Relaxed structures from a DFT study of these cases:
- C in place of one Ni atom in the top plane of the ferromagnetic Ni(111) surface
- C in place of one Ni atom 2.0 Å below the ferromagnetic Ni(111) surface
- C in place of one Ni atom 4.0 Å below the ferromagnetic Ni(111) surface

They can include metastable forms, forms that only their symmetry keeps from distorting, and reference structures, such as a clean host or a free molecule. Many lattices were held, and may come from another functional. Learned potentials proposed many of the starting structures, and made any amorphous part.

A slab (1 C and 53 Ni atoms, net moment 29.1 μB), relaxed in rev-vdW-DF2 with the first 18 atoms held:
54
Lattice="7.4071 0 0 -3.7035 6.4147 0 0 0 23.6" pbc="T T F"
Ni 0 1.425 5.5
Ni 2.469 1.425 5.5
Ni 4.938 1.425 5.5
Ni -1.234 3.564 5.5
Ni 1.234 3.564 5.5
Ni 3.703 3.564 5.5
Ni -2.469 5.702 5.5
Ni 0 5.702 5.5
Ni 2.469 5.702 5.5
Ni 1.234 0.713 7.516
Ni 3.704 0.713 7.516
Ni 6.172 0.713 7.516
Ni 0 2.851 7.516
Ni 2.469 2.851 7.516
Ni 4.938 2.851 7.516
Ni -1.234 4.989 7.516
Ni 1.234 4.989 7.516
Ni 3.704 4.989 7.516
Ni 0 0 9.53
Ni 2.47 0 9.532
Ni 4.939 0 9.533
Ni 1.235 2.139 9.53
Ni 3.703 2.138 9.529
Ni 6.171 2.14 9.531
Ni -2.469 4.277 9.529
Ni 0.001 4.276 9.533
Ni 2.469 4.277 9.529
Ni -0.004 1.429 11.528
Ni 2.468 1.428 11.546
Ni 4.935 1.427 11.549
Ni -1.237 3.566 11.549
Ni 3.7 3.566 11.535
Ni -2.471 5.702 11.546
Ni 1.236 3.561 11.551
Ni 0.001 5.702 11.553
Ni 2.472 5.702 11.551
Ni 1.251 0.705 13.564
Ni 3.703 0.711 13.575
Ni 6.136 0.721 13.594
Ni -0.025 2.88 13.594
Ni 2.492 2.855 13.56
Ni 4.93 2.857 13.555
Ni -1.232 4.992 13.575
Ni 1.245 4.984 13.562
Ni 3.712 4.969 13.56
C -0.063 1.463 14.777
Ni 3.762 2.118 15.537
Ni -2.422 4.238 15.537
Ni 0.04 4.298 15.57
Ni 2.5 4.26 15.553
Ni -1.175 6.381 15.595
Ni 1.236 6.369 15.57
Ni 1.342 2.157 15.676
Ni 3.742 6.314 15.676

A slab (1 C and 53 Ni atoms, net moment 28.9 μB), relaxed in rev-vdW-DF2 with the first 18 atoms held:
54
Lattice="7.4071 0 0 -3.7035 6.4147 0 0 0 23.6" pbc="T T F"
Ni 0 1.425 5.5
Ni 2.469 1.425 5.5
Ni 4.938 1.425 5.5
Ni -1.234 3.564 5.5
Ni 1.234 3.564 5.5
Ni 3.703 3.564 5.5
Ni -2.469 5.702 5.5
Ni 0 5.702 5.5
Ni 2.469 5.702 5.5
Ni 1.234 0.713 7.516
Ni 3.704 0.713 7.516
Ni 6.172 0.713 7.516
Ni 0 2.851 7.516
Ni 2.469 2.851 7.516
Ni 4.938 2.851 7.516
Ni -1.234 4.989 7.516
Ni 1.234 4.989 7.516
Ni 3.704 4.989 7.516
Ni 2.469 0.001 9.523
Ni 4.94 0.001 9.531
Ni 7.405 0.001 9.531
Ni 1.233 2.136 9.532
Ni 3.705 2.136 9.532
Ni 6.173 2.137 9.536
Ni -2.468 4.275 9.531
Ni -0.001 4.276 9.53
Ni 2.469 4.276 9.53
Ni 2.469 1.423 11.544
Ni 1.232 3.556 11.545
Ni 3.705 3.556 11.545
Ni -2.469 5.711 11.533
Ni 0 5.712 11.533
Ni 2.469 5.713 11.537
Ni -0.017 1.416 11.567
Ni 4.955 1.416 11.567
Ni -1.235 3.557 11.553
Ni 1.223 0.725 13.544
Ni 3.715 0.725 13.544
Ni 1.208 4.996 13.53
Ni 3.728 4.997 13.53
Ni -0.021 2.814 13.558
Ni 2.468 2.837 13.552
Ni 4.957 2.815 13.558
Ni -1.235 4.989 13.555
C 2.468 5.727 14.643
Ni 2.469 0.005 15.527
Ni -1.236 2.161 15.537
Ni 1.228 2.159 15.534
Ni 3.708 2.159 15.534
Ni 0.055 0.078 15.642
Ni 4.881 0.077 15.643
Ni -2.442 4.266 15.558
Ni -0.029 4.265 15.559
Ni 2.468 4.226 15.705

A slab (1 C and 53 Ni atoms, net moment 29.1 μB), relaxed in rev-vdW-DF2 with the first 18 atoms held:
54
Lattice="7.4071 0 0 -3.7035 6.4147 0 0 0 23.6" pbc="T T F"
Ni 0 1.425 5.5
Ni 2.469 1.425 5.5
Ni 4.938 1.425 5.5
Ni -1.234 3.564 5.5
Ni 1.234 3.564 5.5
Ni 3.703 3.564 5.5
Ni -2.469 5.702 5.5
Ni 0 5.702 5.5
Ni 2.469 5.702 5.5
Ni 1.234 0.713 7.516
Ni 3.704 0.713 7.516
Ni 6.172 0.713 7.516
Ni 0 2.851 7.516
Ni 2.469 2.851 7.516
Ni 4.938 2.851 7.516
Ni -1.234 4.989 7.516
Ni 1.234 4.989 7.516
Ni 3.704 4.989 7.516
Ni 2.469 0.001 9.546
Ni 1.238 2.143 9.531
Ni 3.7 2.143 9.53
Ni 6.172 2.134 9.507
Ni 0.004 4.276 9.532
Ni 2.469 4.275 9.528
Ni 4.934 4.276 9.532
Ni 1.234 6.409 9.531
Ni 3.704 6.409 9.531
Ni 0.042 1.379 11.548
Ni 4.894 1.379 11.547
Ni -1.235 3.6 11.533
Ni 2.469 1.433 11.572
Ni 1.255 3.584 11.557
Ni 3.681 3.584 11.557
Ni -2.469 5.697 11.573
Ni -0.001 5.697 11.573
Ni 2.468 5.691 11.559
C 6.172 2.071 12.634
Ni 1.234 0.725 13.606
Ni 3.703 0.725 13.606
Ni 2.468 2.873 13.587
Ni -1.236 5.038 13.608
Ni 1.255 5.05 13.578
Ni 3.68 5.05 13.578
Ni 0.035 2.873 13.651
Ni 4.902 2.873 13.651
Ni -0.031 0.053 15.527
Ni 4.966 0.053 15.527
Ni 2.468 0.039 15.597
Ni -1.236 2.166 15.615
Ni 1.238 2.161 15.613
Ni 3.698 2.161 15.613
Ni -2.478 4.33 15.596
Ni 0.005 4.329 15.596
Ni 2.468 4.318 15.558

A slab (1 C and 53 Ni atoms, net moment 29.2 μB), relaxed in rev-vdW-DF2 with the first 18 atoms held:
54
Lattice="7.4071 0 0 -3.7035 6.4147 0 0 0 23.6" pbc="T T F"
Ni 0 1.425 5.5
Ni 2.469 1.425 5.5
Ni 4.938 1.425 5.5
Ni -1.234 3.564 5.5
Ni 1.234 3.564 5.5
Ni 3.703 3.564 5.5
Ni -2.469 5.702 5.5
Ni 0 5.702 5.5
Ni 2.469 5.702 5.5
Ni 1.234 0.713 7.516
Ni 3.704 0.713 7.516
Ni 6.172 0.713 7.516
Ni 0 2.851 7.516
Ni 2.469 2.851 7.516
Ni 4.938 2.851 7.516
Ni -1.234 4.989 7.516
Ni 1.234 4.989 7.516
Ni 3.704 4.989 7.516
Ni -1.227 2.143 9.541
Ni 1.205 2.147 9.537
Ni 3.724 2.195 9.542
Ni -0.007 4.247 9.537
Ni -1.265 6.397 9.529
Ni 1.294 6.404 9.542
Ni 0.003 0 9.555
Ni -2.467 4.279 9.555
Ni 2.464 4.273 9.554
C 3.771 0.752 10.647
Ni -0.073 1.41 11.562
Ni 2.41 1.445 11.626
Ni -1.284 3.509 11.563
Ni 1.209 3.549 11.567
Ni 3.69 3.556 11.59
Ni -0.012 5.641 11.626
Ni -2.52 5.673 11.586
Ni 2.456 5.693 11.59
Ni 1.192 0.692 13.595
Ni 3.685 0.702 13.613
Ni 6.124 0.707 13.566
Ni -0.035 2.831 13.567
Ni 2.447 2.842 13.61
Ni 4.909 2.811 13.566
Ni -1.274 4.963 13.595
Ni 1.216 4.974 13.61
Ni 3.67 4.969 13.598
Ni 1.2 2.122 15.581
Ni 3.677 2.12 15.588
Ni 6.142 2.12 15.568
Ni -0.032 4.254 15.581
Ni 2.441 4.26 15.605
Ni 4.905 4.258 15.584
Ni -1.271 6.394 15.586
Ni 1.206 6.401 15.588
Ni 3.671 6.395 15.584

A slab (1 C and 53 Ni atoms, net moment 29.1 μB), relaxed in rev-vdW-DF2 with the first 18 atoms held:
54
Lattice="7.4071 0 0 -3.7035 6.4147 0 0 0 23.6" pbc="T T F"
Ni 0 1.425 5.5
Ni 2.469 1.425 5.5
Ni 4.938 1.425 5.5
Ni -1.234 3.564 5.5
Ni 1.234 3.564 5.5
Ni 3.703 3.564 5.5
Ni -2.469 5.702 5.5
Ni 0 5.702 5.5
Ni 2.469 5.702 5.5
Ni 1.234 0.713 7.516
Ni 3.704 0.713 7.516
Ni 6.172 0.713 7.516
Ni 0 2.851 7.516
Ni 2.469 2.851 7.516
Ni 4.938 2.851 7.516
Ni -1.234 4.989 7.516
Ni 1.234 4.989 7.516
Ni 3.704 4.989 7.516
Ni 0.002 0.011 9.518
Ni 2.467 0.011 9.518
Ni 4.938 0.013 9.52
Ni 1.235 2.137 9.525
Ni 3.719 2.133 9.55
Ni 6.158 2.133 9.55
Ni -0.002 4.266 9.527
Ni 2.471 4.266 9.527
Ni 4.938 4.271 9.544
Ni -0.001 1.444 11.535
Ni 2.472 1.445 11.535
Ni 1.234 3.54 11.536
Ni -0.045 5.694 11.5
Ni 2.515 5.695 11.499
Ni -1.259 3.528 11.556
Ni 3.728 3.528 11.556
Ni -2.469 5.706 11.552
C 4.939 0.119 12.473
Ni 1.235 0.734 13.563
Ni 3.667 0.785 13.588
Ni 6.21 0.786 13.588
Ni -0.001 2.889 13.561
Ni 2.471 2.889 13.561
Ni 4.938 2.887 13.581
Ni -1.257 4.998 13.586
Ni 1.235 4.998 13.6
Ni 3.726 4.998 13.586
Ni 0.004 0.027 15.586
Ni 2.466 0.027 15.586
Ni 4.939 0.041 15.623
Ni -1.234 2.179 15.587
Ni 1.235 2.169 15.551
Ni 3.704 2.179 15.587
Ni -2.469 4.312 15.59
Ni -0.004 4.312 15.583
Ni 2.474 4.312 15.583
